Relaxed point defects in Ta4SiC2 (Cmcm)

Each is one defect in a periodic cell, named by the atoms that it adds and removes. Nearby atoms may have rearranged, and its site needn't be the most stable one. Unless it was free, the lattice is the bulk crystal's, which may come from another functional.

Cr in place of one C atom (C19CrSi10Ta40), relaxed in r2SCAN:
70
Lattice="-8.2077 -5.1995 0 16.4155 0 0 0 0 11.0099" pbc="T T T"
Ta 8.211 -5.185 0.013
Ta -5.012 -5.171 0.059
Ta 5.019 -5.171 0.059
C -1.607 -1.438 0.707
C 1.614 -1.438 0.707
C 4.854 -1.402 0.679
C 11.569 -1.402 0.678
Cr 8.211 -0.739 0.661
Ta 0.004 -2.86 1.193
Ta -3.277 -2.786 1.213
Ta 3.284 -2.786 1.213
Ta 6.586 -2.679 1.209
Ta 9.837 -2.679 1.209
Si -4.956 -4.091 2.691
Si -1.637 -4.117 2.738
Si 1.644 -4.117 2.738
Si 4.963 -4.091 2.691
Si 8.211 -4.061 2.72
Ta 1.622 -0.806 2.771
Ta 4.923 -0.787 2.762
Ta 11.499 -0.786 2.761
Ta 14.801 -0.806 2.771
Ta 8.211 -0.806 3.037
Ta -3.291 -2.799 4.273
Ta 0.004 -2.829 4.305
Ta 3.298 -2.799 4.273
Ta 6.568 -2.831 4.314
Ta 9.854 -2.832 4.314
C -1.64 -1.455 4.825
C 1.647 -1.455 4.825
C 4.925 -1.441 4.82
C 11.497 -1.441 4.82
C 8.211 -1.486 4.973
Ta 0.004 -0.045 5.522
Ta 3.273 -0.026 5.525
Ta 13.15 -0.026 5.524
Ta 6.546 -0.027 5.57
Ta 9.876 -0.027 5.57
C -3.29 -3.789 6.16
C 0.004 -3.798 6.217
C 3.297 -3.789 6.16
C 6.573 -3.817 6.214
C 9.85 -3.817 6.214
Ta -1.643 -2.436 6.722
Ta 1.65 -2.436 6.722
Ta 4.934 -2.431 6.718
Ta 11.488 -2.431 6.718
Ta 8.211 -2.482 6.781
Ta -3.327 -4.395 8.218
Ta 3.334 -4.395 8.218
Si 3.28 -1.131 8.227
Si 6.542 -1.084 8.23
Si 9.88 -1.084 8.23
Si 13.143 -1.131 8.227
Ta -6.565 -4.448 8.277
Ta 0.004 -4.423 8.296
Ta 6.572 -4.448 8.277
Si 0.004 -1.148 8.269
Ta -1.64 -2.404 9.788
Ta 1.648 -2.404 9.788
Ta 4.941 -2.409 9.761
Ta 8.211 -2.366 9.794
Ta 11.482 -2.409 9.761
C 6.585 -3.751 10.335
C 9.838 -3.751 10.335
C -3.384 -3.713 10.285
C 3.392 -3.712 10.285
C 0.004 -3.933 10.392
Ta -2.001 -5.176 10.789
Ta 2.008 -5.176 10.788

W in place of one Ta atom (C20Si10Ta39W), relaxed in r2SCAN:
70
Lattice="-8.2077 -5.1995 0 16.4155 0 0 0 0 11.0099" pbc="T T T"
Ta -1.639 -5.194 0.02
Ta 1.639 -5.194 0.02
Ta 8.208 -5.196 0.001
Ta 3.283 -0.002 0.005
Ta 13.132 -0.002 0.005
C -1.642 -1.425 0.685
C 1.642 -1.425 0.685
C 4.929 -1.426 0.69
C 8.208 -1.408 0.718
C 11.487 -1.426 0.69
Ta -3.278 -2.795 1.224
Ta 0 -2.792 1.222
Ta 3.278 -2.795 1.224
Ta 6.576 -2.781 1.234
Ta 9.84 -2.781 1.234
Si -4.927 -4.099 2.752
Si -1.623 -4.109 2.752
Si 1.623 -4.109 2.752
Si 4.927 -4.099 2.752
Si 8.208 -4.12 2.752
Ta 1.644 -0.8 2.752
Ta 4.928 -0.792 2.752
W 8.208 -0.767 2.752
Ta 11.488 -0.792 2.752
Ta 14.772 -0.8 2.752
Ta -3.278 -2.795 4.281
Ta 0 -2.792 4.282
Ta 3.278 -2.795 4.281
Ta 6.576 -2.781 4.271
Ta 9.84 -2.781 4.271
C -1.642 -1.425 4.82
C 1.642 -1.425 4.82
C 4.929 -1.426 4.815
C 8.208 -1.408 4.787
C 11.487 -1.426 4.815
Ta -1.639 -5.194 5.485
Ta 1.639 -5.194 5.485
Ta 8.208 -5.196 5.503
Ta 3.283 -0.002 5.5
Ta 13.132 -0.002 5.5
C -3.281 -3.779 6.187
C 0 -3.778 6.19
C 3.281 -3.779 6.187
C 6.569 -3.77 6.18
C 9.846 -3.77 6.18
Ta -1.64 -2.414 6.724
Ta 1.64 -2.414 6.724
Ta 4.926 -2.412 6.717
Ta 8.208 -2.396 6.71
Ta 11.489 -2.412 6.717
Ta -6.569 -4.396 8.257
Ta -3.287 -4.407 8.257
Ta 0 -4.418 8.257
Ta 3.287 -4.407 8.257
Ta 6.569 -4.396 8.257
Si 0 -1.099 8.257
Si 3.281 -1.104 8.257
Si 6.564 -1.111 8.257
Si 9.852 -1.111 8.257
Si 13.135 -1.104 8.257
Ta -1.64 -2.414 9.791
Ta 1.64 -2.414 9.791
Ta 4.926 -2.412 9.798
Ta 8.208 -2.396 9.805
Ta 11.489 -2.412 9.798
C -3.281 -3.779 10.327
C 0 -3.778 10.325
C 3.281 -3.779 10.327
C 6.569 -3.77 10.335
C 9.846 -3.77 10.335

W in place of one Si atom (C20Si9Ta40W), relaxed in r2SCAN:
70
Lattice="-8.2077 -5.1995 0 16.4155 0 0 0 0 11.0099" pbc="T T T"
C 8.208 -1.366 0.648
C -1.648 -1.456 0.66
C 1.648 -1.456 0.66
C 4.899 -1.399 0.68
C 11.516 -1.399 0.68
Ta -3.327 -2.813 1.216
Ta 0 -2.825 1.189
Ta 3.327 -2.813 1.216
Ta 6.589 -2.711 1.178
Ta 9.827 -2.711 1.178
Si -5.065 -4.128 2.752
Si -1.656 -4.067 2.752
Si 1.656 -4.067 2.752
Si 5.065 -4.128 2.752
W 8.208 -4.108 2.752
Ta 1.607 -0.936 2.752
Ta 14.809 -0.936 2.752
Ta 4.894 -0.748 2.752
Ta 8.208 -0.746 2.752
Ta 11.522 -0.748 2.752
Ta -3.327 -2.813 4.289
Ta 0 -2.825 4.316
Ta 3.327 -2.813 4.289
Ta 6.589 -2.711 4.327
Ta 9.827 -2.711 4.327
C -1.648 -1.456 4.845
C 1.648 -1.456 4.845
C 4.899 -1.399 4.825
C 11.516 -1.399 4.825
C 8.208 -1.366 4.857
Ta -1.651 -5.189 5.539
Ta 1.651 -5.189 5.539
Ta 3.258 -0.012 5.517
Ta 13.157 -0.012 5.517
Ta 0 -0.017 5.56
C -3.308 -3.779 6.195
C 0 -3.785 6.212
C 3.308 -3.779 6.195
C 6.572 -3.767 6.19
C 9.844 -3.767 6.19
Ta -1.65 -2.431 6.737
Ta 1.65 -2.431 6.737
Ta 4.923 -2.399 6.737
Ta 8.208 -2.401 6.747
Ta 11.493 -2.399 6.737
Ta -6.573 -4.409 8.257
Ta -3.304 -4.414 8.257
Ta 0 -4.411 8.257
Ta 3.304 -4.414 8.257
Ta 6.573 -4.409 8.257
Si 0 -1.115 8.257
Si 3.27 -1.108 8.257
Si 6.56 -1.09 8.257
Si 9.856 -1.09 8.257
Si 13.145 -1.108 8.257
Ta -1.65 -2.431 9.778
Ta 1.65 -2.431 9.778
Ta 4.923 -2.399 9.777
Ta 8.208 -2.401 9.768
Ta 11.493 -2.399 9.777
C -3.308 -3.779 10.32
C 0 -3.785 10.303
C 3.308 -3.779 10.32
C 6.572 -3.767 10.325
C 9.844 -3.767 10.325
Ta -1.651 -5.189 10.976
Ta 1.651 -5.189 10.976
Ta 0 -0.017 10.955
Ta 3.258 -0.012 10.998
Ta 13.157 -0.012 10.998

W in place of one C atom (C19Si10Ta40W), relaxed in r2SCAN:
70
Lattice="-8.2077 -5.1995 0 16.4155 0 0 0 0 11.0099" pbc="T T T"
Ta -4.967 -5.152 0.085
Ta 4.984 -5.136 0.088
C 11.59 -1.404 0.618
C -1.66 -1.361 0.696
C 1.651 -1.369 0.707
C 4.877 -1.4 0.686
W 8.481 -0.256 0.957
Ta -3.274 -2.761 1.21
Ta 3.272 -2.763 1.213
Ta 6.567 -2.702 1.215
Ta 9.894 -2.704 1.197
Ta -0.015 -2.636 1.197
Si -1.493 -4.168 2.698
Si -4.919 -4.09 2.672
Si 4.899 -4.096 2.654
Si 8.21 -3.984 2.723
Ta 11.396 -0.771 2.734
Si 1.445 -4.156 2.823
Ta 4.966 -0.777 2.774
Ta 1.622 -0.739 2.783
Ta 14.78 -0.725 2.78
Ta 8.123 -1.112 3.15
Ta -3.272 -2.814 4.24
Ta 3.257 -2.817 4.245
Ta -0.027 -2.761 4.331
Ta 6.488 -2.944 4.362
Ta 9.881 -2.905 4.355
C 4.908 -1.48 4.812
C 11.498 -1.466 4.782
C -1.68 -1.44 4.813
C 1.647 -1.446 4.815
C 8.201 -1.565 5.107
Ta 3.289 -0.055 5.521
Ta 13.115 -0.054 5.534
Ta -0.009 -0.083 5.58
Ta 6.551 -0.071 5.622
Ta 9.839 -0.06 5.55
C -3.275 -3.816 6.141
C 3.269 -3.801 6.122
C 9.864 -3.864 6.248
C -0.008 -3.814 6.202
C 6.54 -3.864 6.269
Ta 11.51 -2.469 6.694
Ta -1.654 -2.444 6.716
Ta 1.641 -2.441 6.713
Ta 4.921 -2.44 6.724
Ta 8.201 -2.581 6.844
Si 9.881 -1.121 8.138
Ta -3.306 -4.425 8.214
Ta 3.337 -4.362 8.185
Si 3.286 -1.155 8.218
Si 6.572 -1.091 8.218
Si 13.123 -1.137 8.191
Ta -6.555 -4.484 8.296
Ta 6.552 -4.469 8.316
Ta 0.02 -4.397 8.295
Si -0.004 -1.159 8.26
Ta 11.498 -2.458 9.707
Ta -1.653 -2.379 9.781
Ta 1.644 -2.381 9.794
Ta 4.957 -2.39 9.752
Ta 8.226 -2.345 9.788
C 9.858 -3.75 10.322
C -3.338 -3.719 10.295
C 3.377 -3.678 10.293
C 6.581 -3.728 10.338
C -0.016 -3.831 10.4
Ta 10.279 -0.077 10.455
Ta 6.278 -0.013 10.681
Ta 8.215 -5.133 11.002
